Relaxed structures from a DFT study of these cases:
- an O vacancy with added H and OH near the interface of HfO2/SiO2 on Si0.75Ge0.25(001) strained to Si
- an O vacancy near the interface of HfO2/SiO2 on Si0.75Ge0.25(001) strained to Si

They can include metastable forms and reference structures, such as a clean host or a free molecule. Learned potentials proposed many of the starting structures, and made any amorphous part.

A periodic cell (Ge22H6Hf33O130Si100, charge -1, net moment 1 μB), relaxed in r2SCAN:
291
Lattice="10.8885 0 0 0 10.8885 0 1.0626 -0.3853 38.1647" pbc="T T T"
O 2.836 2.772 0.069
O 8.306 8.139 0.118
Si 4.042 3.869 0.234
Si 9.47 9.276 0.213
Si 1.591 1.754 0.337
Si 1.993 7.066 0.307
Si 4.064 9.393 0.292
Si 7.2 6.987 0.413
Si 7.496 1.808 0.503
Si 9.134 3.573 0.5
Ge 2.82 0.061 1.55
Si 0.237 8.143 1.506
Si 8.508 0.057 1.643
Si 5.668 2.78 1.614
Si 3.064 5.513 1.646
Ge 5.582 8.185 1.639
Ge 8.294 5.394 1.743
Ge 0.062 2.758 1.772
Si 4.288 1.38 2.944
Ge 1.551 4.217 3.005
Si 9.803 6.793 2.967
Si 1.511 9.525 2.978
Ge 7.014 9.619 2.979
Si 6.904 4.095 3.143
Si 4.329 6.81 3.119
Si 9.761 1.295 3.183
Ge 8.398 8.162 4.35
Si 5.603 0.047 4.375
Ge 2.926 2.739 4.359
Si 8.337 2.715 4.424
Si 0.192 5.513 4.437
Si 2.904 8.203 4.371
Si 0.251 -0.044 4.472
Si 5.639 5.478 4.517
Si 1.58 1.37 5.803
Si 6.966 1.372 5.755
Si 4.249 4.108 5.789
Si 9.724 4.099 5.778
Si 7.034 6.834 5.821
Si 1.556 6.859 5.757
Si 9.733 9.522 5.779
Si 4.276 9.554 5.769
Ge 8.345 0.007 7.134
Si 0.198 2.733 7.147
Ge 5.6 2.716 7.142
Si 2.958 0.049 7.158
Ge 2.892 5.482 7.157
Si 8.402 5.48 7.16
Si 5.651 8.197 7.151
Ge 11.058 8.15 7.169
Si 9.73 1.375 8.518
Si 1.526 4.103 8.544
Ge 6.99 4.126 8.527
Si 4.313 6.821 8.526
Ge 1.558 9.578 8.534
Si 4.282 1.369 8.587
Si 9.712 6.8 8.595
Si 6.994 9.537 8.558
Si 5.676 0.025 9.93
Si 11.022 0.008 9.9
Ge 8.355 2.71 9.931
Si 2.933 2.79 9.892
Si 11.078 5.446 9.938
Si 5.616 5.468 9.922
Ge 2.965 8.181 9.924
Si 8.353 8.188 9.933
Si 1.537 1.395 11.132
Si 4.298 4.113 11.342
Si 9.688 4.117 11.289
Si 1.564 6.813 11.285
Si 6.967 6.824 11.264
Si 9.688 9.549 11.344
Si 4.351 9.558 11.287
Si 7.002 1.347 11.371
Ge 2.929 0.095 12.513
Ge 11.036 2.653 12.545
Si 11.105 8.169 12.641
Si 5.651 2.724 12.731
Si 2.957 5.535 12.672
Ge 8.305 5.482 12.685
Ge 5.652 8.161 12.726
Si 8.321 -0.017 12.78
Ge 1.545 4.088 13.866
Si 1.612 9.587 13.895
Si 9.736 6.851 14.03
Si 4.28 1.332 14.054
Si 9.761 1.309 14.072
Si 6.964 4.088 14.145
Si 4.203 6.896 14.176
Ge 6.991 9.496 14.293
Si 2.645 2.526 15.2
Si 10.892 5.221 15.213
Si 0.539 0.183 15.337
Si 8.701 2.968 15.307
Si 3.251 8.768 15.346
Si 5.769 5.698 15.437
H 9.716 9.498 15.373
Si 5.045 10.412 15.373
Si 8.752 8.368 15.51
O 1.566 1.411 15.695
O 9.796 4.109 15.797
O 7.014 6.708 15.922
H 0.765 5.83 16.325
O 3.07 3.298 16.573
O 8.167 2.195 16.654
H 5.303 -0.055 16.782
O 2.504 8.648 16.845
O 11.307 10.371 16.833
O 5.08 5.362 16.89
H 7.022 6.891 16.869
O 8.848 8.029 17.16
Si 1.331 9.368 17.725
Si 2.585 3.331 18.111
O 6.464 3.516 18.073
Si 7.862 2.696 18.157
O 1.065 3.935 18.239
O 10.05 5.899 18.183
Si 5.288 4.601 18.291
Si 9.803 7.492 18.362
O 11.231 8.247 18.361
O 2.674 1.84 18.71
O 9.22 3.458 18.658
O 3.813 4.156 18.822
Si 10.506 4.468 18.81
O 2.028 10.181 18.946
O 7.472 1.472 19.117
O 5.933 5.552 19.445
Si 2.097 0.722 19.708
O 9.023 7.729 19.8
O 0.59 1.237 20.065
O 6.678 10.054 20.147
Si 7.546 0.53 20.413
O 10.733 4.704 20.386
O 9.14 0.237 20.607
Si 6.386 5.176 20.961
O 2.969 0.598 21.059
Si 10.403 1.013 21.222
O 7.832 4.522 21.234
Si 9.207 7.978 21.393
Hf 6.004 8.793 21.483
O 5.286 4.147 21.602
O 6.387 6.65 21.662
O 7.088 1.199 21.803
O 3.259 5.751 21.834
O 10.373 8.942 21.763
Hf 9.72 4.447 21.991
O 4.149 8.224 22.037
O 10.039 2.4 22.06
O 9.33 6.565 22.243
O 7.865 8.554 22.22
O 2.852 3.14 22.347
O 1.552 7.685 22.322
Si 3.894 4.359 22.365
O 11.048 0.267 22.511
Si 3.019 7.18 22.536
O 5.406 10.267 22.742
Hf 3.162 1.033 22.974
O 11.291 4.8 23.311
Hf 0.7 9.226 23.297
Hf 7.586 6.627 23.492
O 2.591 9.947 23.454
Hf 6.594 0.843 23.697
O 4.926 1.959 23.743
O 1.588 1.806 23.906
O 3.846 4.595 24.023
O 6.469 5.003 23.983
Hf 10.438 1.531 24.125
O 8.859 4.856 24.115
O 8.413 1.979 24.165
O 3.353 7.204 24.211
O 5.885 7.612 24.194
Hf 1.849 3.818 24.342
Hf 4.442 9.194 24.295
O 11.462 7.821 24.829
Hf 10.431 6.023 24.896
O 8.73 7.444 24.947
O 10.638 10.594 24.904
O 6.219 10.143 25.06
O 3.719 0.335 25.213
Hf 7.5 3.599 25.175
Hf 5.043 5.924 25.15
O 10.997 3.068 25.426
O 1.381 5.476 25.629
O 6.587 1.668 25.711
Hf 4.54 2.196 25.875
O 2.712 3.008 26.074
O 5.589 4.012 26.101
Hf 2.156 7.312 26.179
O 3.718 8.766 26.196
O 6.698 6.274 26.486
O 3.76 6.02 26.673
O 8.599 9.766 26.687
O 9.792 5.992 26.771
Hf 6.805 -0.247 26.925
Hf 8.298 7.587 26.944
O 1.454 0.769 27.016
O 1.281 9.115 27.034
Hf 10.518 10.412 26.957
O 7.997 3.755 27.067
Hf 3.024 10.472 27.066
O 9.923 1.446 27.198
Hf 0.938 2.708 27.323
O 4.706 0.882 27.513
O 6.499 8.806 27.723
Hf 6.509 4.912 28.052
O 1.943 6.897 28.236
O 9.975 7.945 28.179
O 7.27 1.129 28.358
O 10.388 3.91 28.364
Hf 8.875 2.492 28.539
O 2.235 3.788 28.486
O 4.897 3.681 28.629
Hf 3.382 5.463 28.659
O 8.023 6.17 28.707
Hf 9.955 5.851 28.911
O 5.225 6.387 29.011
O 2.767 9.717 29.032
O 10.617 10.329 29.04
Hf 0.834 8.507 29.142
Hf 5.594 1.879 29.357
O 0.92 1.863 29.51
O 7.296 3.467 29.561
Hf 5.764 8.324 29.551
O 5.411 10.481 29.822
O 3.725 1.503 30.048
O 11.064 6.933 30.275
O 9.275 1.878 30.435
Hf 2.353 2.964 30.363
O 2.9 5.11 30.544
O 7.379 8.197 30.53
Hf 10.896 0.486 30.749
Hf 3.608 10.36 30.681
O 9.532 4.663 30.895
O 4.399 8.466 31.049
O 0.912 9.356 31.052
O 5.844 2.504 31.394
Hf 7.922 3.239 31.554
O 1.944 0.852 31.758
O 1.047 3.681 31.813
Si 10.568 4.497 32.115
Si 7.705 8.397 32.1
O 3.495 3.373 32.231
O 7.065 4.926 32.226
Hf 11.158 7.864 32.309
O 9.873 0.091 32.438
O 2.384 7.207 32.42
O 9.165 7.834 32.363
O 7.457 9.945 32.469
Hf 2.505 5.177 32.622
Si 4.828 2.596 32.673
O 7.795 1.698 32.781
O 11.227 5.807 32.782
O 6.492 7.585 32.914
O 3.205 9.832 32.859
O 4.258 1.109 33.033
Si 8.399 0.241 33.082
Si 2.744 0.471 33.149
O 4.716 5.937 33.095
Hf 4.045 7.945 33.123
O 9.743 3.58 33.211
Si 6.365 5.931 33.246
O 5.434 3.315 34.005
O 11.183 8.721 34.093
O 1.916 0.776 34.462
O 2.433 5.184 34.581
O 8.25 0.058 34.703
O 7.175 5.83 34.657
Si 9.966 3.427 34.878
O 3.405 7.596 34.974
O 11.495 2.878 35.203
O 8.772 2.498 35.407
O 9.626 4.908 35.412
O 9.246 7.462 35.391
O 3.476 2.538 35.471
Si 5.103 2.793 35.536
Si 10.744 8.133 35.527
Si 1.944 1.957 35.588
Si 8.477 6.054 35.62
Si 2.428 6.434 35.607
Si 7.792 1.231 35.719
O 6.179 1.556 35.66
O 11.806 6.963 35.868
O 5.437 3.787 36.784
O 10.808 9.203 36.774
O 1.849 1.266 37.046
O 2.831 5.862 37.073
O 7.862 5.977 37.117
O 8.114 0.768 37.219
H 5.779 9.58 37.248
H 10.687 3.62 37.34
O 4.012 7.912 37.969

A periodic cell (Ge22H6Hf33O130Si100), relaxed in r2SCAN:
291
Lattice="10.8885 0 0 0 10.8885 0 1.0626 -0.3853 38.1647" pbc="T T T"
O 2.835 2.78 0.078
O 8.303 8.149 0.123
Si 4.043 3.875 0.221
Si 9.47 9.282 0.197
Si 1.589 1.76 0.327
Si 1.995 7.068 0.293
Si 4.064 9.4 0.269
Si 7.2 6.992 0.398
Si 7.499 1.812 0.484
Si 9.138 3.582 0.478
Ge 2.822 0.067 1.531
Si 0.239 8.15 1.49
Si 8.511 0.063 1.631
Si 5.672 2.786 1.599
Si 3.067 5.519 1.636
Ge 5.581 8.194 1.621
Ge 8.299 5.4 1.724
Ge 0.06 2.767 1.76
Si 4.287 1.388 2.924
Si 9.804 6.802 2.947
Ge 1.549 4.226 2.988
Si 1.512 9.534 2.958
Ge 7.012 9.628 2.959
Si 6.908 4.104 3.123
Si 4.33 6.821 3.103
Si 9.759 1.307 3.169
Ge 2.924 2.748 4.341
Ge 8.399 8.172 4.328
Si 5.602 0.057 4.36
Si 8.335 2.727 4.417
Si 0.192 5.523 4.422
Si 2.902 8.214 4.358
Si 0.251 -0.034 4.458
Si 5.644 5.485 4.503
Si 6.962 1.383 5.741
Si 1.555 6.87 5.742
Si 1.581 1.381 5.785
Si 4.249 4.116 5.769
Si 9.723 4.112 5.763
Si 7.04 6.845 5.802
Si 9.732 9.53 5.759
Si 4.274 9.565 5.753
Ge 8.339 0.011 7.114
Ge 5.598 2.732 7.136
Si 11.086 2.745 7.133
Ge 2.894 5.494 7.14
Si 5.656 8.211 7.134
Si 2.955 0.059 7.152
Si 8.4 5.488 7.157
Ge 11.06 8.164 7.16
Si 9.718 1.384 8.49
Si 1.529 4.114 8.522
Ge 6.983 4.142 8.527
Si 4.318 6.836 8.503
Si 6.992 9.548 8.545
Ge 1.557 9.588 8.531
Si 4.28 1.383 8.578
Si 9.71 6.816 8.586
Si 5.674 0.035 9.925
Si 11.006 0.025 9.886
Ge 8.337 2.701 9.916
Si 2.927 2.807 9.883
Si 5.612 5.496 9.925
Si 11.086 5.457 9.924
Ge 2.986 8.198 9.912
Si 8.342 8.199 9.929
Si 1.525 1.41 11.109
Si 9.692 4.101 11.244
Si 4.288 4.136 11.332
Si 1.598 6.815 11.258
Si 6.949 6.863 11.28
Si 4.369 9.565 11.295
Si 9.661 9.576 11.333
Si 6.997 1.342 11.379
Ge 2.919 0.109 12.479
Ge 11.037 2.669 12.538
Ge 8.304 5.461 12.625
Si 11.145 8.213 12.56
Si 5.623 2.729 12.713
Si 2.963 5.551 12.697
Si 8.282 -0.034 12.822
Ge 5.7 8.236 12.796
Ge 1.523 4.107 13.881
Si 9.826 6.821 13.873
Si 1.615 9.603 13.865
Si 9.74 1.327 14.047
Si 4.219 1.37 14.029
Si 6.962 4.075 14.113
Si 4.208 6.942 14.188
Ge 7.012 9.539 14.477
H 9.016 7.774 14.69
Si 2.597 2.529 15.212
Si 10.876 5.25 15.218
Si 0.508 0.189 15.293
Si 8.691 2.975 15.31
H 7.9 6.629 15.261
Si 5.766 5.683 15.405
Si 3.224 8.805 15.364
Si 4.977 10.496 15.369
O 1.535 1.393 15.727
O 9.751 4.158 15.776
O 7.133 6.654 15.873
H 0.715 5.886 16.334
O 3.06 3.311 16.562
O 8.176 2.203 16.657
O 11.149 10.268 16.707
H 5.155 0.081 16.773
Si 7.21 8.314 16.807
O 2.417 8.657 16.82
O 5.157 5.421 16.889
O 8.769 8.027 17.309
Si 1.228 9.378 17.681
Si 2.602 3.375 18.113
O 6.486 3.535 18.067
Si 7.877 2.704 18.167
O 1.081 3.975 18.239
O 10.054 5.904 18.223
Si 5.333 4.642 18.294
O 11.17 8.276 18.396
Si 9.766 7.48 18.46
O 2.695 1.896 18.731
O 9.244 3.456 18.655
O 3.839 4.214 18.783
Si 10.52 4.473 18.839
O 1.924 10.274 18.838
O 7.488 1.48 19.124
O 5.966 5.565 19.465
Si 2.069 0.763 19.681
O 9.023 7.682 19.91
O 0.581 1.312 20.064
O 6.717 10.057 20.167
Si 7.562 0.544 20.43
O 10.744 4.69 20.415
O 9.158 0.259 20.632
O 2.941 0.565 21.023
Si 6.399 5.174 20.983
Si 10.422 1.038 21.239
O 7.846 4.522 21.252
Si 9.202 7.973 21.488
Hf 6.015 8.778 21.473
O 5.287 4.145 21.6
O 6.398 6.641 21.693
O 7.085 1.219 21.81
O 3.251 5.745 21.833
O 10.345 8.968 21.832
Hf 9.724 4.448 22.022
O 10.042 2.406 22.099
O 4.166 8.209 22.059
O 2.852 3.127 22.32
O 9.348 6.564 22.333
O 1.559 7.699 22.314
O 7.847 8.546 22.284
Si 3.888 4.35 22.355
O 11.107 0.287 22.504
Si 3.018 7.173 22.541
O 5.42 10.249 22.739
Hf 3.145 1.026 22.938
O 11.299 4.801 23.328
Hf 0.718 9.232 23.318
Hf 7.571 6.612 23.539
O 2.614 9.947 23.453
Hf 6.586 0.831 23.696
O 4.901 1.928 23.741
O 1.611 1.807 23.922
O 3.842 4.576 24.015
O 6.466 4.975 23.995
Hf 10.449 1.528 24.138
O 8.86 4.834 24.146
O 8.418 1.951 24.185
O 3.344 7.187 24.216
O 5.875 7.585 24.237
Hf 4.451 9.177 24.297
Hf 1.852 3.818 24.355
O 11.471 7.815 24.836
Hf 10.428 6.022 24.906
O 10.649 10.585 24.903
O 8.73 7.436 24.977
O 6.226 10.128 25.058
O 3.722 0.315 25.238
Hf 7.503 3.578 25.191
Hf 5.034 5.892 25.162
O 11.004 3.055 25.435
O 1.378 5.465 25.645
O 6.577 1.649 25.709
Hf 4.537 2.172 25.884
O 2.721 3 26.08
O 5.585 3.985 26.109
Hf 2.159 7.3 26.185
O 3.716 8.754 26.199
O 6.702 6.245 26.495
O 3.757 6.001 26.683
O 8.606 9.752 26.694
O 9.796 5.978 26.785
Hf 6.823 -0.264 26.922
O 1.458 0.756 27.02
Hf 8.297 7.567 26.966
O 1.282 9.101 27.042
Hf 10.524 10.401 26.962
O 7.996 3.734 27.081
Hf 3.023 10.454 27.077
O 9.924 1.433 27.2
Hf 0.942 2.695 27.333
O 4.691 0.878 27.526
O 6.493 8.799 27.724
Hf 6.51 4.895 28.066
O 1.948 6.887 28.245
O 9.972 7.928 28.196
O 7.266 1.113 28.357
O 10.39 3.891 28.372
Hf 8.878 2.472 28.547
O 2.238 3.775 28.494
O 4.901 3.658 28.636
Hf 3.381 5.452 28.669
O 8.024 6.151 28.721
Hf 9.957 5.832 28.921
O 5.225 6.373 29.017
O 2.771 9.701 29.039
O 10.619 10.317 29.042
Hf 0.834 8.492 29.148
Hf 5.595 1.862 29.369
O 0.922 1.847 29.514
O 7.298 3.446 29.571
Hf 5.761 8.313 29.555
O 5.409 10.468 29.828
O 3.726 1.489 30.063
O 11.07 6.915 30.283
O 9.276 1.861 30.443
Hf 2.353 2.949 30.37
O 7.38 8.187 30.528
O 2.902 5.094 30.553
Hf 3.606 10.346 30.689
Hf 10.896 0.47 30.754
O 9.532 4.649 30.897
O 4.399 8.452 31.055
O 0.912 9.342 31.055
O 5.845 2.486 31.402
Hf 7.924 3.224 31.561
O 1.943 0.838 31.766
O 1.046 3.668 31.818
Si 10.568 4.485 32.117
Si 7.704 8.384 32.099
O 3.492 3.358 32.239
O 7.063 4.911 32.226
Hf 11.156 7.847 32.306
O 9.874 0.074 32.443
O 2.384 7.193 32.424
O 9.164 7.82 32.366
O 7.455 9.931 32.472
Hf 2.504 5.164 32.625
Si 4.826 2.581 32.676
O 7.796 1.684 32.792
O 11.225 5.792 32.789
O 6.489 7.571 32.911
O 3.205 9.818 32.865
O 4.257 1.096 33.047
Si 8.399 0.225 33.083
O 4.713 5.923 33.1
Hf 4.046 7.931 33.123
Si 2.743 0.457 33.154
O 9.739 3.568 33.211
Si 6.363 5.918 33.243
O 5.435 3.305 34.005
O 11.19 8.71 34.091
O 1.915 0.764 34.468
O 2.426 5.172 34.587
O 8.248 0.043 34.707
O 7.175 5.82 34.655
Si 9.963 3.418 34.874
O 3.405 7.586 34.979
O 11.492 2.871 35.204
O 8.772 2.49 35.413
O 9.626 4.898 35.414
O 9.248 7.455 35.392
O 3.475 2.532 35.478
Si 5.102 2.786 35.531
Si 10.746 8.126 35.52
Si 1.942 1.952 35.582
Si 8.478 6.046 35.61
Si 2.425 6.426 35.603
Si 7.789 1.222 35.712
O 6.177 1.55 35.668
O 11.807 6.961 35.884
O 5.436 3.787 36.777
O 10.804 9.206 36.764
O 1.844 1.268 37.046
O 2.834 5.853 37.072
O 7.862 5.976 37.111
O 8.112 0.758 37.215
H 5.778 9.586 37.226
H 10.703 3.632 37.326
O 4.012 7.915 37.96

A periodic cell (Ge22H6Hf33O130Si100), relaxed in r2SCAN:
291
Lattice="10.8885 0 0 0 10.8885 0 1.0626 -0.3853 38.1647" pbc="T T T"
O 2.841 2.768 0.076
O 8.309 8.139 0.124
Si 4.047 3.865 0.223
Si 9.475 9.273 0.2
Si 1.593 1.751 0.326
Si 1.998 7.06 0.292
Si 4.066 9.392 0.276
Si 7.204 6.983 0.4
Si 7.502 1.805 0.485
Si 9.141 3.575 0.482
Ge 2.824 0.058 1.538
Si 0.242 8.139 1.496
Si 8.513 0.054 1.632
Si 5.675 2.776 1.604
Si 3.068 5.509 1.636
Ge 5.585 8.182 1.625
Ge 8.3 5.392 1.731
Ge 0.064 2.757 1.761
Si 4.291 1.378 2.932
Ge 1.554 4.215 2.991
Si 9.806 6.793 2.957
Si 1.516 9.523 2.967
Ge 7.016 9.617 2.963
Si 6.912 4.093 3.131
Si 4.332 6.809 3.107
Si 9.763 1.296 3.172
Ge 2.928 2.739 4.349
Ge 8.399 8.164 4.339
Si 5.609 0.043 4.367
Si 8.34 2.715 4.424
Si 0.197 5.51 4.429
Si 2.907 8.201 4.366
Si 0.253 -0.044 4.466
Si 5.645 5.473 4.51
Si 6.969 1.368 5.749
Si 1.585 1.371 5.794
Si 4.251 4.105 5.781
Si 9.73 4.098 5.773
Si 7.039 6.834 5.812
Si 1.56 6.855 5.751
Si 9.733 9.522 5.771
Si 4.281 9.551 5.761
Ge 8.347 0.006 7.136
Si 0.204 2.733 7.15
Ge 5.603 2.715 7.14
Si 2.96 0.046 7.157
Ge 2.896 5.48 7.157
Si 8.404 5.477 7.161
Ge 11.061 8.149 7.165
Si 5.656 8.197 7.153
Si 9.732 1.375 8.519
Si 1.532 4.102 8.545
Ge 6.993 4.123 8.526
Si 4.314 6.822 8.527
Ge 1.559 9.575 8.53
Si 4.284 1.369 8.585
Si 9.714 6.8 8.594
Si 6.998 9.536 8.56
Si 5.678 0.025 9.937
Si 11.027 0.004 9.906
Ge 8.355 2.712 9.937
Si 2.935 2.787 9.9
Si 11.082 5.445 9.945
Si 5.62 5.465 9.928
Ge 2.963 8.183 9.928
Si 8.354 8.186 9.941
Si 1.538 1.394 11.14
Si 4.3 4.112 11.347
Si 9.689 4.117 11.295
Si 1.568 6.812 11.291
Si 6.968 6.823 11.271
Si 4.349 9.56 11.291
Si 7.004 1.349 11.378
Si 9.691 9.546 11.351
Ge 2.929 0.095 12.526
Ge 11.038 2.655 12.556
Si 5.654 2.725 12.745
Si 2.958 5.533 12.682
Ge 8.305 5.481 12.698
Ge 5.652 8.163 12.733
Si 11.108 8.166 12.654
Si 8.321 -0.018 12.791
Ge 1.546 4.088 13.878
Si 1.615 9.584 13.904
Si 9.738 6.851 14.042
Si 4.282 1.332 14.065
Si 9.761 1.309 14.081
Si 6.965 4.09 14.16
Si 4.206 6.895 14.183
Ge 6.988 9.496 14.302
Si 2.646 2.525 15.214
Si 10.896 5.221 15.228
Si 0.538 0.179 15.348
Si 8.702 2.965 15.322
Si 3.251 8.764 15.36
H 9.709 9.506 15.367
Si 5.046 10.413 15.389
Si 5.77 5.702 15.454
Si 8.752 8.371 15.521
O 1.567 1.406 15.698
O 9.8 4.106 15.8
O 7.011 6.715 15.934
H 0.773 5.832 16.336
O 3.068 3.3 16.581
O 8.171 2.188 16.663
H 5.304 -0.053 16.797
O 11.306 10.362 16.837
O 5.07 5.367 16.896
H 7.03 6.892 16.881
O 2.502 8.642 16.85
O 8.854 8.033 17.163
Si 1.33 9.363 17.736
Si 2.581 3.332 18.122
O 6.461 3.518 18.058
Si 7.857 2.697 18.165
O 1.061 3.935 18.238
O 10.047 5.897 18.178
Si 5.287 4.6 18.298
Si 9.802 7.489 18.371
O 11.232 8.241 18.367
O 2.671 1.839 18.71
O 9.216 3.46 18.66
O 3.811 4.156 18.828
Si 10.504 4.469 18.815
O 2.032 10.18 18.946
O 7.46 1.478 19.124
O 5.939 5.55 19.444
Si 2.094 0.721 19.711
O 9.019 7.727 19.802
O 0.586 1.234 20.062
O 6.673 10.056 20.15
Si 7.539 0.533 20.419
O 10.735 4.709 20.387
O 9.134 0.242 20.608
Si 6.39 5.178 20.964
O 2.968 0.595 21.058
Si 10.4 1.013 21.223
O 7.835 4.523 21.234
Si 9.208 7.98 21.395
Hf 6.005 8.795 21.488
O 5.288 4.148 21.599
O 6.39 6.654 21.659
O 7.081 1.201 21.809
O 3.261 5.752 21.826
O 10.376 8.944 21.754
Hf 9.722 4.448 21.994
O 4.151 8.226 22.041
O 10.04 2.402 22.06
O 9.332 6.567 22.244
O 7.867 8.559 22.223
O 2.855 3.138 22.344
O 1.553 7.686 22.318
Si 3.895 4.36 22.359
O 11.049 0.267 22.51
Si 3.019 7.179 22.533
O 5.395 10.275 22.745
Hf 3.161 1.03 22.971
O 11.295 4.802 23.308
Hf 0.7 9.224 23.294
Hf 7.589 6.628 23.492
O 2.591 9.946 23.457
Hf 6.586 0.844 23.702
O 4.915 1.96 23.755
O 1.592 1.804 23.902
O 3.846 4.6 24.015
O 6.474 5.003 23.978
Hf 10.44 1.529 24.125
O 8.864 4.854 24.112
O 8.413 1.976 24.166
O 3.353 7.203 24.209
O 5.886 7.611 24.192
Hf 1.851 3.82 24.337
Hf 4.443 9.188 24.292
O 11.465 7.818 24.827
Hf 10.434 6.021 24.895
O 8.734 7.441 24.948
O 10.638 10.591 24.9
Hf 5.046 5.92 25.144
O 6.226 10.14 25.056
O 3.723 0.332 25.219
Hf 7.507 3.599 25.173
O 11.002 3.066 25.422
O 1.385 5.472 25.628
O 6.59 1.663 25.714
Hf 4.551 2.193 25.894
O 2.723 3 26.061
O 5.594 4.006 26.089
Hf 2.161 7.307 26.173
O 3.721 8.764 26.194
O 6.704 6.264 26.482
O 3.765 6.015 26.668
O 8.606 9.757 26.685
O 9.793 5.983 26.769
Hf 6.822 -0.256 26.922
Hf 8.302 7.575 26.944
O 1.459 0.764 27.008
O 1.285 9.109 27.03
Hf 10.524 10.408 26.953
O 8.001 3.748 27.065
Hf 3.023 10.464 27.067
O 9.926 1.441 27.193
Hf 0.941 2.703 27.318
O 4.698 0.874 27.515
O 6.496 8.803 27.717
Hf 6.513 4.904 28.05
O 1.949 6.892 28.232
O 9.978 7.934 28.179
O 7.272 1.12 28.355
O 10.394 3.902 28.361
Hf 8.88 2.484 28.538
O 2.244 3.778 28.478
O 4.909 3.65 28.603
Hf 3.381 5.458 28.651
O 8.026 6.162 28.706
Hf 9.958 5.842 28.911
O 5.227 6.372 29.007
O 2.773 9.71 29.027
O 10.621 10.322 29.035
Hf 0.837 8.499 29.139
Hf 5.602 1.867 29.365
O 0.925 1.854 29.504
Hf 5.766 8.313 29.547
O 7.3 3.458 29.561
O 5.414 10.471 29.821
O 3.731 1.495 30.052
O 11.071 6.924 30.273
O 9.28 1.871 30.432
Hf 2.357 2.955 30.358
O 2.909 5.098 30.538
O 7.382 8.188 30.524
Hf 10.9 0.478 30.745
Hf 3.611 10.35 30.68
O 9.536 4.657 30.89
O 4.401 8.455 31.045
O 0.918 9.349 31.047
O 5.849 2.496 31.395
Hf 7.928 3.232 31.552
O 1.947 0.845 31.757
O 1.051 3.676 31.806
Si 10.573 4.492 32.109
Si 7.708 8.39 32.093
O 3.497 3.365 32.229
O 7.07 4.918 32.223
Hf 11.161 7.856 32.3
O 9.878 0.081 32.433
O 2.389 7.199 32.415
O 9.169 7.828 32.36
O 7.459 9.938 32.462
Hf 2.51 5.171 32.614
Si 4.83 2.589 32.67
O 7.801 1.691 32.781
O 11.23 5.8 32.779
O 6.495 7.578 32.908
O 3.21 9.824 32.856
O 4.262 1.103 33.037
Si 8.403 0.232 33.075
Si 2.747 0.463 33.145
O 4.718 5.929 33.091
Hf 4.05 7.937 33.117
O 9.747 3.574 33.205
Si 6.368 5.924 33.239
O 5.438 3.31 34.001
O 11.193 8.712 34.089
O 1.92 0.769 34.46
O 2.433 5.175 34.575
O 8.254 0.048 34.698
O 7.178 5.824 34.652
Si 9.969 3.421 34.868
O 3.409 7.588 34.971
O 11.498 2.873 35.201
O 8.778 2.492 35.405
O 9.63 4.9 35.408
O 9.252 7.456 35.39
O 3.48 2.532 35.474
Si 5.107 2.787 35.528
Si 10.751 8.125 35.518
Si 1.947 1.952 35.58
Si 8.482 6.047 35.609
Si 2.431 6.426 35.597
Si 7.796 1.224 35.707
O 6.183 1.551 35.66
O 11.812 6.958 35.875
O 5.441 3.781 36.779
O 10.811 9.199 36.766
O 1.85 1.264 37.042
O 2.838 5.852 37.066
O 7.868 5.971 37.11
O 8.118 0.76 37.21
H 5.783 9.58 37.235
H 10.702 3.627 37.33
O 4.014 7.909 37.963
